Relaxed crystal structures

NaFeAs (P4/nmm), relaxed in r2SCAN:
{"group": "P4/nmm", "origin": 2, "cell": {"a": 4.044, "c": 6.922}, "sites": [["Fe", "2a", 0.75, 0.25, 0], ["As", "2c", 0.25, 0.25, 0.2061], ["Na", "2c", 0.25, 0.25, 0.6486]]}

SrFeSi (P4/nmm), relaxed in r2SCAN:
{"group": "P4/nmm", "origin": 2, "cell": {"a": 3.945, "c": 9.281}, "sites": [["Fe", "2a", 0.75, 0.25, 0], ["Si", "2c", 0.25, 0.25, 0.1422], ["Sr", "2c", 0.25, 0.25, 0.6976]]}

SrFeGe (P21/m), relaxed in r2SCAN:
{"group": "P2_1/m", "cell": {"a": 4.051, "b": 4.031, "c": 9.224, "beta": 90.99}, "sites": [["Sr", "2e", 0.2417, 0.25, 0.3032], ["Fe", "2e", 0.7761, 0.25, 0.0024], ["Ge", "2e", 0.2721, 0.25, 0.8452]]}

RbFeAs (P4/nmm), relaxed in r2SCAN:
{"group": "P4/nmm", "origin": 2, "cell": {"a": 4.081, "c": 11.873}, "sites": [["Fe", "2a", 0.75, 0.25, 0], ["As", "2c", 0.25, 0.25, 0.1162], ["Rb", "2c", 0.25, 0.25, 0.7286]]}

KFeAs (P4/nmm), relaxed in r2SCAN:
{"group": "P4/nmm", "origin": 2, "cell": {"a": 4.206, "c": 7.821}, "sites": [["Fe", "2a", 0.75, 0.25, 0], ["As", "2c", 0.25, 0.25, 0.173], ["K", "2c", 0.25, 0.25, 0.6516]]}

CaFeSi (P4/nmm), relaxed in PBE:
{"group": "P4/nmm", "origin": 2, "cell": {"a": 4.073, "c": 6.783}, "sites": [["Fe", "2a", 0.75, 0.25, 0], ["Si", "2c", 0.25, 0.25, 0.158], ["Ca", "2c", 0.25, 0.25, 0.6834]]}
